Relaxed point defects in Ag4Hg3Sn2Se9 (P1)

Each is one defect in a periodic cell, named by the atoms that it adds and removes. Nearby atoms may have rearranged, and its site needn't be the most stable one. Unless it was free, the lattice is the bulk crystal's, which may come from another functional.

One Se vacancy (Ag12Hg9Se26Sn6, charge +2), relaxed in r2SCAN+rVV10:
53
Lattice="-3.8082 -6.0152 -10.2802 10.9658 -6.186 0.303 -0.1986 -12.6458 0.3353" pbc="T T T"
Sn 3.269 -10.277 -9.951
Sn -0.323 -16.581 -9.839
Se -2.591 -8.309 -9.623
Se -2.99 -12.498 -9.543
Ag -0.343 -12.505 -9.493
Se 4.517 -12.446 -9.426
Ag 7.137 -12.203 -9.363
Se 0.708 -18.873 -9.329
Ag 3.397 -18.735 -9.294
Se 4.67 -21.012 -9.17
Se 1.109 -14.623 -9.124
Se 0.871 -10.191 -9.107
Se -2.715 -16.459 -8.951
Se 4.487 -16.392 -8.96
Hg -2.748 -11.76 -7.11
Ag -2.363 -8.694 -7.134
Hg 3.986 -12.704 -6.887
Ag 4.928 -20.304 -6.785
Hg 1.217 -18.428 -6.829
Ag 0.964 -14.309 -6.508
Hg 0.497 -9.624 -6.297
Se 2.563 -8.137 -6.309
Hg -1.986 -16.683 -6.178
Se 5.948 -14.298 -6.169
Se -1.692 -14.207 -6.101
Hg 4.193 -16.249 -6.022
Se -1.375 -6.406 -5.859
Se 1.944 -12.045 -5.54
Se 5.749 -18.396 -5.38
Se 1.784 -16.5 -5.252
Se -1.685 -10.364 -5.26
Hg 2.789 -7.492 -3.917
Hg 6.323 -13.808 -3.751
Hg -1.126 -13.77 -3.714
Sn -1.19 -6.308 -3.295
Sn 6.105 -6.218 -3.2
Sn 2.397 -12.518 -3.042
Ag 2.505 -4.261 -2.967
Se 7.453 -8.322 -2.86
Se 0.245 -8.331 -2.83
Se 3.777 -14.584 -2.669
Se -0.181 -4.047 -2.52
Ag 9.637 -16.721 -2.215
Ag 6.108 -10.527 -2.245
Se 3.487 -10.311 -2.179
Se 3.839 -6.271 -1.971
Se 6.984 -16.681 -1.945
Se 7.487 -12.681 -1.824
Se 0.109 -12.625 -1.841
Ag 3.571 -2.555 -0.562
Ag -0.127 -8.891 -0.385
Ag 7.153 -8.611 -0.323
Sn 10.667 -10.441 0.396

One Se vacancy (Ag12Hg9Se26Sn6, charge -2), loosely relaxed in r2SCAN+rVV10:
53
Lattice="-3.8082 -6.0152 -10.2802 10.9658 -6.186 0.303 -0.1986 -12.6458 0.3353" pbc="T T T"
Sn 3.386 -10.113 -9.988
Sn -0.273 -16.548 -9.908
Sn 7.045 -16.502 -9.748
Ag -0.303 -12.409 -9.595
Se -2.666 -8.149 -9.621
Ag 3.366 -18.631 -9.433
Se 4.558 -12.32 -9.448
Se 0.749 -18.782 -9.26
Se 4.542 -16.287 -9.207
Se 1.152 -14.552 -9.239
Se -2.891 -12.502 -9.221
Se 0.973 -10.103 -9.127
Se -2.665 -16.417 -9.014
Se 4.667 -20.818 -8.937
Ag -2.251 -8.37 -7.108
Hg 4.857 -12.228 -6.759
Hg 1.034 -18.562 -6.589
Ag 0.746 -14.227 -6.649
Hg 4.21 -16.522 -6.518
Ag 5.018 -20.87 -6.37
Hg 8.374 -9.991 -6.273
Hg 8.066 -18.656 -6.203
Hg 0.58 -10.02 -6.194
Se 2.438 -8.192 -6.238
Se 5.99 -14.511 -6.101
Se -1.356 -6.162 -5.882
Se 2.241 -12.19 -5.716
Se 1.847 -16.369 -5.497
Se -1.808 -10.295 -5.456
Se 5.932 -10.276 -5.374
Se 5.524 -18.519 -5.326
Se -1.507 -14.391 -5.297
Hg 2.787 -7.456 -3.868
Hg 6.351 -13.978 -3.689
Sn -1.14 -6.341 -3.334
Sn 2.268 -12.465 -3.163
Sn 6.27 -6.328 -3.053
Ag 2.581 -16.718 -3.038
Hg 8.606 -8.58 -2.831
Se 0.213 -8.384 -2.774
Ag 6.264 -10.271 -2.715
Ag 9.558 -16.782 -2.498
Se 3.786 -14.392 -2.53
Se 0.08 -4.244 -2.399
Se -0.092 -12.778 -2.335
Se 3.523 -10.299 -2.236
Se 3.766 -6.055 -2.031
Se 6.986 -16.492 -1.94
Se 7.506 -12.541 -1.923
Ag 7.087 -8.435 -0.565
Ag 3.473 -2.509 -0.475
Ag -0.204 -8.726 -0.289
Ag -0.181 -12.41 0.242

One Ag vacancy (Ag11Hg9Se27Sn6, charge -1), relaxed in r2SCAN+rVV10:
53
Lattice="-3.8082 -6.0152 -10.2802 10.9658 -6.186 0.303 -0.1986 -12.6458 0.3353" pbc="T T T"
Sn 3.383 -10.244 -9.976
Sn -0.345 -16.558 -9.777
Sn 6.908 -16.4 -9.779
Se -2.971 -7.96 -9.711
Se 4.634 -12.401 -9.566
Ag -0.375 -12.332 -9.573
Ag 3.335 -18.723 -9.447
Se -2.963 -12.425 -9.411
Se 0.749 -18.778 -9.169
Se -2.778 -16.825 -9.152
Se 1.041 -14.507 -9.228
Se 0.989 -10.136 -9.062
Se 4.643 -20.905 -9.035
Se 4.469 -16.416 -9.009
Ag -2.159 -8.47 -7.382
Hg 5.136 -12.17 -7.037
Ag 1.331 -14.509 -6.651
Ag 4.915 -20.873 -6.453
Hg 0.872 -18.672 -6.522
Hg 8.192 -10.067 -6.481
Hg 8.147 -18.407 -6.439
Hg 4.058 -16.111 -6.193
Se -1.399 -14.422 -6.198
Se 2.402 -8.24 -6.194
Hg 0.79 -10.361 -6.135
Se 6.056 -14.516 -6.035
Se -1.501 -6.177 -5.892
Se 2.424 -12.362 -5.56
Se 5.582 -18.495 -5.49
Se -1.684 -10.192 -5.545
Se 5.851 -10.294 -5.428
Se 1.795 -16.615 -5.189
Hg -1.035 -13.859 -3.793
Hg 2.679 -7.556 -3.809
Hg 6.119 -13.974 -3.586
Sn -1.263 -6.252 -3.352
Sn 5.923 -18.744 -2.977
Sn 2.325 -12.471 -3.01
Ag -1.272 -10.53 -2.907
Ag 2.517 -4.105 -2.905
Se 7.503 -8.142 -2.808
Ag 6.035 -10.418 -2.725
Se 0.151 -8.231 -2.665
Se -0.188 -4.06 -2.437
Se 3.692 -14.461 -2.266
Se 3.444 -10.279 -2.127
Se 7.03 -16.583 -1.998
Se 3.871 -6.179 -2.039
Se 0.007 -12.566 -1.885
Se 7.4 -12.505 -1.899
Ag 7.131 -8.602 -0.315
Ag -0.102 -8.886 -0.186
Ag 3.314 -2.418 -0.072

One Hg vacancy (Ag12Hg8Se27Sn6, charge -2), loosely relaxed in r2SCAN+rVV10:
53
Lattice="-3.8082 -6.0152 -10.2802 10.9658 -6.186 0.303 -0.1986 -12.6458 0.3353" pbc="T T T"
Sn 3.342 -10.196 -10.011
Sn -0.435 -16.591 -9.804
Sn 6.958 -16.451 -9.761
Se -2.726 -8.106 -9.663
Ag -0.306 -12.377 -9.562
Se 4.523 -12.397 -9.503
Ag 3.308 -18.674 -9.384
Se -2.94 -12.513 -9.437
Se 0.682 -18.816 -9.244
Se 0.953 -14.609 -9.053
Se 0.947 -10.09 -9.145
Se 4.613 -20.891 -8.989
Se -2.792 -16.528 -8.863
Se 4.532 -16.414 -8.93
Ag -2.147 -8.213 -7.18
Hg 5.021 -12.191 -6.963
Hg -2.349 -12.43 -6.88
Hg 0.829 -18.653 -6.587
Ag 4.927 -20.864 -6.378
Ag 0.851 -14.505 -6.449
Se 2.399 -8.211 -6.228
Se 6.046 -14.542 -6.118
Hg 0.787 -10.315 -6.128
Hg 4.218 -16.394 -6.028
Hg 8.147 -9.606 -5.977
Se -1.522 -5.975 -5.846
Se 2.375 -12.393 -5.715
Se -1.695 -10.196 -5.618
Se 5.81 -18.577 -5.423
Se 5.771 -10.34 -5.35
Se -1.447 -14.241 -5.287
Se 1.838 -16.647 -5.247
Hg 2.71 -7.533 -3.844
Hg 6.343 -13.83 -3.746
Sn -1.234 -6.223 -3.322
Sn 2.279 -12.525 -3.14
Ag -1.257 -10.634 -2.983
Sn 5.975 -18.851 -2.9
Ag 2.465 -4.131 -2.933
Se 0.138 -8.266 -2.734
Se 3.781 -14.494 -2.61
Ag 6.004 -10.319 -2.626
Se 7.575 -8.172 -2.592
Se -0.093 -12.868 -2.445
Se -0.21 -4.02 -2.402
Se 3.368 -10.321 -2.146
Se 7.048 -16.619 -2.009
Se 3.856 -6.179 -2.035
Se 7.406 -12.493 -1.879
Ag 3.441 -2.489 -0.523
Ag -0.235 -8.986 -0.312
Ag 6.964 -8.725 -0.193
Ag -0.249 -12.365 0.079

One Sn vacancy (Ag12Hg9Se27Sn5, charge -4), loosely relaxed in r2SCAN+rVV10:
53
Lattice="-3.8082 -6.0152 -10.2802 10.9658 -6.186 0.303 -0.1986 -12.6458 0.3353" pbc="T T T"
Sn 3.453 -10.119 -9.986
Sn -0.39 -16.536 -9.921
Ag 7.093 -12.254 -9.93
Sn 6.867 -16.478 -9.735
Ag 3.266 -18.569 -9.644
Se -2.997 -12.468 -9.363
Se -2.691 -8.276 -9.429
Se 0.903 -14.459 -9.297
Se 4.522 -12.366 -9.301
Se 0.661 -18.758 -9.244
Se -2.826 -16.51 -9.141
Se 1.04 -10.241 -9.126
Se 4.625 -20.728 -8.993
Se 4.501 -16.389 -8.807
Ag 1.455 -14.408 -6.778
Hg 5.211 -12.3 -6.761
Ag -2.569 -8.242 -6.811
Hg 1.003 -18.519 -6.595
Ag 5.082 -20.721 -6.442
Hg 8.111 -18.472 -6.387
Hg 0.808 -10.139 -6.292
Se 2.498 -8.118 -6.258
Hg 8.099 -22.471 -6.049
Hg 4.457 -17.016 -5.994
Se -1.169 -14.36 -6.009
Se -1.399 -6.021 -5.904
Se 5.855 -14.63 -5.758
Se 2.424 -12.238 -5.66
Se -1.591 -10.273 -5.519
Se 5.944 -10.218 -5.446
Se 1.992 -16.489 -5.346
Se 5.938 -18.782 -4.957
Hg 3.036 -7.24 -3.966
Hg 8.92 -20.386 -3.296
Sn -1.317 -6.259 -3.35
Hg 6.359 -14.837 -3.245
Sn 2.282 -12.495 -3.123
Ag 2.149 -4.113 -2.965
Ag 6.379 -10.25 -2.782
Se 0.262 -8.142 -2.812
Ag 9.66 -16.468 -2.527
Se 6.896 -7.753 -2.462
Se 3.585 -14.535 -2.436
Se -0.398 -3.988 -2.383
Se -0.101 -12.598 -2.268
Se 3.442 -10.312 -2.234
Se 3.971 -5.775 -2.232
Se 7.308 -12.563 -2.07
Se 7.146 -16.932 -1.914
Ag -0.306 -8.771 -0.401
Ag 3.429 -2.634 -0.341
Ag 7.143 -8.823 -0.203
Ag 3.291 -6.375 0.172

One Sn vacancy (Ag12Hg9Se27Sn5, charge -3, atomic moments summing to 0.7 μB), loosely relaxed in r2SCAN+rVV10:
53
Lattice="-3.8082 -6.0152 -10.2802 10.9658 -6.186 0.303 -0.1986 -12.6458 0.3353" pbc="T T T"
Ag -0.402 -12.444 -9.989
Sn 3.41 -10.112 -10.004
Sn -0.356 -16.569 -9.936
Sn 6.906 -16.461 -9.751
Ag 7.123 -12.244 -9.844
Ag 3.31 -18.635 -9.644
Se -2.951 -12.461 -9.415
Se -2.66 -8.27 -9.4
Se 0.693 -18.795 -9.264
Se 1.003 -14.54 -9.287
Se 4.546 -12.328 -9.28
Se 0.993 -10.221 -9.167
Se -2.794 -16.476 -9.149
Se 4.644 -20.777 -8.962
Se 4.511 -16.393 -8.873
Ag -2.445 -8.353 -6.792
Ag 1.334 -14.515 -6.719
Hg 5.003 -12.362 -6.652
Hg 0.995 -18.56 -6.612
Hg 7.951 -18.543 -6.452
Ag 5.021 -20.731 -6.384
Hg 0.686 -10.092 -6.333
Se 2.46 -8.186 -6.273
Hg 8.089 -22.56 -6.072
Hg 4.484 -16.842 -6.054
Se -1.256 -14.37 -6.021
Se -1.399 -6.062 -5.926
Se 5.958 -14.585 -5.734
Se 2.308 -12.27 -5.703
Se -1.652 -10.43 -5.488
Se 5.921 -10.22 -5.419
Se 2 -16.565 -5.322
Se 5.815 -18.748 -4.951
Hg 2.989 -7.375 -3.951
Sn -1.308 -6.22 -3.364
Hg 9.021 -20.266 -3.281
Hg 6.282 -14.68 -3.161
Sn 2.281 -12.479 -3.154
Ag 2.216 -4.202 -2.963
Ag 6.597 -10.054 -2.836
Se 0.205 -8.155 -2.842
Ag 9.632 -16.492 -2.495
Se 3.537 -14.57 -2.508
Se 6.943 -7.584 -2.495
Se -0.347 -3.963 -2.4
Se 3.488 -10.338 -2.253
Se -0.078 -12.574 -2.201
Se 3.947 -5.935 -2.206
Se 7.311 -12.421 -2.062
Se 7.092 -16.866 -1.934
Ag -0.298 -8.733 -0.406
Ag 3.435 -2.564 -0.391
Ag 7.305 -8.64 -0.221

One interstitial Ag atom (Ag13Hg9Se27Sn6, charge +1), loosely relaxed in r2SCAN+rVV10:
55
Lattice="-3.8082 -6.0152 -10.2802 10.9658 -6.186 0.303 -0.1986 -12.6458 0.3353" pbc="T T T"
Sn 3.316 -10.131 -9.902
Sn -0.405 -16.517 -9.803
Sn 6.905 -16.477 -9.793
Se -2.911 -12.526 -9.614
Ag 7.056 -12.351 -9.604
Ag 3.266 -18.636 -9.456
Ag -0.262 -12.324 -9.519
Se -2.558 -8.34 -9.5
Se 4.447 -12.366 -9.421
Se 0.631 -18.795 -9.299
Se -2.921 -16.481 -9.198
Se 0.921 -10.057 -9.061
Se 0.979 -14.55 -9.015
Se 4.575 -20.806 -8.891
Se 4.522 -16.415 -8.899
Hg -2.426 -12.331 -7.067
Ag -2.361 -8.435 -6.916
Hg 1.179 -18.307 -6.823
Hg 4.173 -12.429 -6.828
Hg 7.863 -10.927 -6.756
Ag 5.129 -8.486 -6.679
Ag 1.367 -14.39 -6.41
Se -1.545 -14.763 -6.266
Se 2.395 -8.109 -6.314
Se 5.902 -14.388 -6.177
Hg 0.335 -9.546 -6.065
Hg 4.408 -16.513 -5.954
Se -1.226 -6.208 -5.925
Se 1.934 -12.002 -5.555
Se -1.872 -10.486 -5.356
Se 5.81 -18.722 -5.333
Se 5.706 -10.632 -5.323
Se 1.974 -16.568 -5.152
Ag 7.417 -8.643 -4.954
Hg -0.729 -13.916 -4.085
Hg 2.828 -7.419 -3.964
Hg 6.349 -13.668 -3.837
Sn -1.25 -6.201 -3.357
Sn 2.437 -12.385 -3.057
Se 0.162 -8.232 -2.851
Sn 5.94 -18.598 -2.773
Ag 2.438 -4.081 -2.788
Se 3.789 -14.463 -2.635
Ag 6.232 -10.123 -2.646
Se 7.681 -7.85 -2.42
Se -0.222 -3.991 -2.433
Ag 9.613 -16.684 -2.341
Se 0.075 -12.64 -2.053
Se 3.503 -10.193 -2.126
Se 3.816 -6.181 -2
Se 6.99 -16.392 -1.884
Se 7.404 -12.413 -1.915
Ag 3.352 -15.141 -0.206
Ag 10.475 -14.892 -0.137
Ag 6.959 -8.766 -0.14

One interstitial Hg atom (Ag12Hg10Se27Sn6, charge +2), loosely relaxed in r2SCAN+rVV10:
55
Lattice="-3.8082 -6.0152 -10.2802 10.9658 -6.186 0.303 -0.1986 -12.6458 0.3353" pbc="T T T"
Sn 3.225 -10.126 -9.873
Sn -0.345 -16.534 -9.832
Sn 6.854 -16.393 -9.829
Se -2.967 -12.445 -9.576
Ag -0.298 -12.432 -9.461
Ag 7.093 -12.2 -9.503
Se -2.602 -8.26 -9.506
Ag 3.353 -18.623 -9.381
Se 0.693 -18.829 -9.343
Se 4.451 -12.339 -9.341
Se -2.793 -16.411 -9.097
Se 1.042 -14.596 -8.995
Se 0.84 -10.094 -9.026
Se 4.5 -16.351 -8.884
Se 4.573 -20.881 -8.805
Ag 5.746 -10.283 -7.76
Hg -2.573 -11.79 -7.15
Ag -2.256 -8.602 -7.001
Hg 1.211 -18.463 -6.848
Hg 4.175 -12.569 -6.675
Hg -2.394 -4.228 -6.549
Ag 0.843 -14.442 -6.342
Se 2.598 -8.131 -6.251
Se -1.841 -14.387 -6.225
Se 5.976 -14.455 -6.103
Hg 0.54 -9.591 -6.072
Hg 3.999 -16.061 -5.952
Se -1.206 -6.389 -5.845
Se 1.901 -12.135 -5.563
Hg 5.723 -8.206 -5.637
Se 5.721 -18.349 -5.249
Se 6.017 -10.66 -5.204
Se -1.683 -10.439 -5.216
Se 1.716 -16.614 -5.146
Hg -1.064 -13.773 -3.947
Hg 2.777 -7.41 -3.861
Hg 6.344 -13.839 -3.694
Sn -1.224 -6.243 -3.283
Sn 2.373 -12.439 -3.047
Ag 2.406 -4.12 -2.8
Sn 5.937 -18.63 -2.677
Se 0.22 -8.239 -2.734
Se 3.742 -14.51 -2.624
Se 7.574 -7.998 -2.562
Se -0.26 -3.968 -2.463
Ag 6.142 -10.257 -2.437
Se 3.474 -10.24 -2.166
Ag 9.661 -16.647 -2.136
Se 0.047 -12.659 -1.957
Se 3.807 -6.156 -1.916
Se 7.016 -16.432 -1.846
Se 7.428 -12.499 -1.835
Ag 3.511 -2.507 -0.52
Ag 7.016 -8.655 -0.169
Ag 10.524 -14.864 -0.007

One interstitial Sn atom (Ag12Hg9Se27Sn7, charge +4), loosely relaxed in r2SCAN+rVV10:
55
Lattice="-3.8082 -6.0152 -10.2802 10.9658 -6.186 0.303 -0.1986 -12.6458 0.3353" pbc="T T T"
Ag -0.262 -12.227 -9.891
Sn -0.45 -16.529 -9.829
Sn 3.41 -10.167 -9.832
Sn 6.987 -16.456 -9.728
Se -2.878 -12.564 -9.671
Se 1.038 -14.48 -9.645
Se 4.395 -12.473 -9.391
Ag 7.017 -12.328 -9.444
Se -2.516 -8.295 -9.367
Se 0.846 -18.704 -9.324
Ag 3.475 -18.582 -9.258
Se 0.91 -9.992 -9.185
Se 4.656 -20.827 -8.896
Se -2.821 -16.575 -8.946
Se 4.64 -16.361 -8.782
Hg -2.463 -12.224 -7.189
Hg 0.359 -6.338 -7.212
Ag 1.313 -14.067 -7.148
Hg 5.145 -11.863 -6.997
Ag -2.081 -8.488 -6.824
Hg 0.497 -10.723 -6.684
Ag 5.094 -20.532 -6.386
Se -1.178 -14.499 -6.203
Se 6.045 -14.333 -6.141
Hg 8.044 -9.658 -6.13
Se 2.345 -7.993 -6.108
Hg 3.76 -15.322 -6.041
Se -1.736 -6.045 -5.756
Se 2.434 -12.228 -5.675
Se 1.635 -16.58 -5.472
Se -1.722 -10.579 -5.377
Se 5.649 -18.161 -5.287
Se 5.689 -10.035 -5.321
Sn 3.129 -18.508 -4.759
Hg -0.993 -13.882 -3.799
Hg 6.474 -13.73 -3.771
Hg 2.328 -8.949 -3.653
Sn -1.174 -6.258 -3.24
Sn 2.347 -12.73 -3.145
Ag 6.432 -10.505 -2.816
Sn 5.991 -18.734 -2.743
Se 3.88 -14.67 -2.66
Se -0.119 -8.515 -2.748
Se 7.631 -8.103 -2.715
Ag 2.367 -3.93 -2.565
Se 3.653 -6.342 -2.494
Se -0.205 -4 -2.385
Ag 9.453 -17.026 -2.331
Se 3.685 -10.651 -2.215
Se 0.133 -12.711 -1.851
Se 6.927 -16.506 -1.838
Se 7.503 -12.611 -1.758
Ag -0.265 -8.958 -0.253
Ag 7.317 -8.965 -0.329
Ag 3.288 -14.817 -0.16

One interstitial Sn atom (Ag12Hg9Se27Sn7, charge +2), loosely relaxed in r2SCAN+rVV10:
55
Lattice="-3.8082 -6.0152 -10.2802 10.9658 -6.186 0.303 -0.1986 -12.6458 0.3353" pbc="T T T"
Sn 3.312 -10.207 -9.967
Sn -0.375 -16.494 -9.919
Sn 6.959 -16.508 -9.698
Ag 7.228 -12.261 -9.735
Se -2.938 -12.577 -9.482
Ag -0.328 -12.334 -9.546
Se 0.693 -18.766 -9.388
Ag 3.335 -18.689 -9.387
Se 4.519 -12.42 -9.43
Se -2.518 -8.347 -9.382
Se 1.07 -14.512 -9.245
Se 4.659 -20.909 -9.104
Se 0.931 -10.105 -9.095
Se -2.721 -16.414 -8.994
Se 4.523 -16.409 -8.908
Hg -2.444 -12.076 -6.992
Hg 1.023 -18.327 -6.88
Hg 3.793 -12.786 -6.949
Sn 7.14 -12.189 -6.948
Ag 5.055 -8.528 -6.885
Ag -1.839 -8.149 -6.859
Ag 1.421 -14.829 -6.736
Se 2.425 -8.096 -6.406
Se -1.393 -14.518 -6.178
Hg 4.278 -16.882 -6.145
Se 5.757 -14.488 -6.089
Hg 0.552 -9.766 -6.076
Se -1.37 -5.748 -5.853
Hg 7.617 -9.17 -5.703
Se 5.898 -18.816 -5.451
Se 1.729 -12.305 -5.528
Se 5.567 -10.607 -5.331
Se -1.828 -10.245 -5.33
Se 1.944 -16.718 -5.105
Hg 2.857 -7.444 -4.051
Hg -0.923 -13.9 -3.797
Hg 6.315 -13.858 -3.719
Sn -1.179 -6.184 -3.307
Sn 2.421 -12.476 -3.044
Sn 5.98 -18.81 -2.878
Se 0.273 -8.189 -2.85
Se 7.625 -8.183 -2.725
Ag 2.484 -4.196 -2.694
Se 3.737 -14.572 -2.634
Ag 6.14 -10.477 -2.594
Ag 9.618 -16.514 -2.363
Se 3.496 -10.253 -2.257
Se -0.159 -3.976 -2.326
Se 6.985 -16.59 -1.972
Se 0.061 -12.448 -1.992
Se 3.886 -6.323 -2.047
Se 7.487 -12.597 -1.862
Ag 3.549 -2.486 -0.507
Ag -0.187 -8.91 -0.437
Ag 7.149 -8.689 -0.271

One interstitial Sn atom (Ag12Hg9Se27Sn7, charge +3, atomic moments summing to 0.7 μB), loosely relaxed in r2SCAN+rVV10:
55
Lattice="-3.8082 -6.0152 -10.2802 10.9658 -6.186 0.303 -0.1986 -12.6458 0.3353" pbc="T T T"
Ag -0.2 -12.358 -9.897
Sn 3.386 -10.183 -9.879
Sn -0.463 -16.584 -9.804
Sn 6.991 -16.48 -9.725
Se 1.076 -14.586 -9.581
Se -2.84 -12.556 -9.639
Se 4.398 -12.484 -9.435
Ag 7.014 -12.336 -9.45
Se -2.518 -8.3 -9.421
Se 0.784 -18.778 -9.316
Ag 3.401 -18.609 -9.28
Se 0.906 -10.098 -9.229
Se -2.856 -16.571 -8.962
Se 4.602 -20.847 -8.849
Se 4.642 -16.417 -8.793
Hg -2.416 -12.117 -7.165
Ag 1.235 -14.271 -7.052
Hg 0.429 -6.192 -7.132
Hg 5.024 -11.877 -7.006
Ag -2.067 -8.489 -6.899
Hg 0.572 -10.318 -6.55
Ag 5.026 -20.464 -6.318
Se -1.299 -14.483 -6.227
Se 5.989 -14.355 -6.204
Hg 7.966 -9.705 -6.125
Se 2.233 -8.096 -6.089
Hg 3.717 -15.333 -5.949
Se 2.323 -12.261 -5.744
Se -1.754 -6.047 -5.745
Se 5.869 -18.14 -5.353
Se 1.525 -16.525 -5.381
Se -1.696 -10.501 -5.338
Se 5.605 -10.057 -5.325
Sn 3.23 -18.516 -4.834
Hg -0.98 -13.877 -3.837
Hg 6.505 -13.723 -3.847
Hg 2.435 -8.727 -3.516
Sn 2.36 -12.679 -3.222
Sn -1.184 -6.234 -3.234
Sn 6.069 -18.752 -2.819
Ag 6.356 -10.518 -2.798
Se 3.89 -14.612 -2.684
Se -0.085 -8.454 -2.707
Se 7.647 -8.155 -2.725
Ag 2.434 -3.996 -2.674
Se 3.756 -6.327 -2.434
Se -0.169 -4.014 -2.378
Ag 9.55 -16.99 -2.295
Se 3.67 -10.623 -2.194
Se 6.985 -16.521 -1.873
Se 0.163 -12.742 -1.887
Se 7.484 -12.629 -1.789
Ag 7.333 -8.982 -0.336
Ag 3.33 -14.958 -0.209
Ag 10.646 -15.069 0.091

Se in place of one Hg atom (Ag12Hg8Se28Sn6, charge +2), relaxed in r2SCAN+rVV10:
54
Lattice="-3.8082 -6.0152 -10.2802 10.9658 -6.186 0.303 -0.1986 -12.6458 0.3353" pbc="T T T"
Sn 3.417 -10.176 -9.936
Ag -3.605 -6.041 -9.858
Sn 6.914 -16.436 -9.625
Ag -0.346 -12.298 -9.566
Se 0.685 -18.765 -9.468
Se -2.947 -12.508 -9.505
Ag 3.385 -18.718 -9.391
Se 4.703 -12.319 -9.363
Se -2.524 -8.312 -9.351
Se -2.793 -16.322 -9.304
Se 1.002 -14.51 -9.213
Se 0.998 -10.113 -9.146
Se 4.722 -20.889 -8.906
Se 4.491 -16.407 -8.846
Hg 1.246 -18.234 -7.045
Hg -2.429 -12.388 -6.914
Hg 4.206 -12.679 -6.843
Ag 1.212 -14.733 -6.655
Ag -2.427 -8.167 -6.725
Ag 5.175 -8.556 -6.633
Se 2.5 -8.061 -6.384
Se 7.825 -10.361 -6.287
Hg 0.595 -9.739 -6.271
Se -1.451 -14.792 -6.185
Hg 4.383 -16.683 -5.961
Se 5.896 -14.514 -5.98
Se -1.494 -5.876 -5.886
Se 1.907 -12.281 -5.696
Se -1.711 -10.349 -5.473
Se 5.887 -18.798 -5.391
Se 5.797 -10.667 -5.255
Se 1.931 -16.709 -5.15
Hg 2.824 -7.439 -3.993
Hg -1.093 -14.071 -3.804
Hg 6.286 -13.929 -3.571
Sn 2.332 -12.516 -3.167
Se 0.143 -8.089 -3.019
Sn 9.644 -12.244 -2.943
Sn 5.966 -18.717 -2.828
Ag -1.214 -10.43 -2.83
Ag 2.374 -4.162 -2.713
Se 3.677 -14.571 -2.615
Ag 6.066 -10.226 -2.563
Se 7.548 -8.08 -2.55
Se 3.405 -10.255 -2.365
Se -0.229 -3.907 -2.291
Se 0.021 -12.595 -2.04
Se 3.849 -6.226 -2.036
Se 7.091 -16.532 -1.947
Se 7.351 -12.426 -1.819
Ag -0.391 -8.621 -0.565
Ag 3.494 -2.531 -0.495
Ag 7.2 -8.523 -0.049
Sn 3.419 -10.466 0.258

Se in place of one Hg atom (Ag12Hg8Se28Sn6, charge +1, atomic moments summing to 0.7 μB), loosely relaxed in r2SCAN+rVV10:
54
Lattice="-3.8082 -6.0152 -10.2802 10.9658 -6.186 0.303 -0.1986 -12.6458 0.3353" pbc="T T T"
Sn -0.404 -16.481 -9.954
Sn 3.408 -10.23 -9.941
Sn 6.967 -16.448 -9.647
Ag -0.283 -12.433 -9.591
Se -2.912 -12.529 -9.532
Ag 7.257 -12.185 -9.459
Se 0.698 -18.759 -9.444
Ag 3.434 -18.77 -9.38
Se 4.61 -12.436 -9.449
Se -2.519 -8.28 -9.375
Se 1.095 -14.58 -9.196
Se 0.971 -10.151 -9.177
Se -2.768 -16.342 -9.082
Se 4.712 -20.967 -8.866
Se 4.547 -16.45 -8.84
Hg 1.187 -18.121 -7.037
Hg -2.251 -12.359 -6.99
Hg 4.206 -12.813 -6.908
Ag -2.508 -8.035 -6.749
Ag 1.372 -14.432 -6.587
Ag 5.076 -8.655 -6.559
Hg 0.53 -9.602 -6.37
Se 2.441 -7.928 -6.383
Se -1.316 -14.695 -6.163
Se 5.832 -14.674 -6.026
Hg 4.439 -16.982 -5.93
Se 7.73 -10.167 -5.895
Se -1.55 -5.762 -5.866
Se 2.002 -12.058 -5.664
Se -1.75 -10.266 -5.534
Se 5.992 -18.975 -5.387
Se 5.553 -10.839 -5.275
Se 1.987 -16.565 -5.222
Hg 2.68 -7.339 -3.977
Hg -0.967 -13.955 -3.821
Hg 6.33 -13.882 -3.711
Sn 6.183 -6.17 -3.153
Sn 2.348 -12.42 -3.135
Sn 9.634 -12.249 -2.961
Ag -1.284 -10.486 -2.897
Se 0.089 -8.114 -2.936
Ag 2.386 -4.072 -2.825
Ag 6.008 -10.278 -2.667
Se 3.7 -14.481 -2.623
Se 7.616 -8.172 -2.638
Se 3.375 -10.168 -2.278
Se -0.212 -3.924 -2.307
Se 3.84 -6.173 -2.063
Se 7.052 -16.579 -1.96
Se 0.052 -12.529 -1.971
Se 7.329 -12.469 -1.846
Ag -0.331 -8.827 -0.501
Ag 3.514 -2.495 -0.507
Ag 7.149 -8.764 -0.217
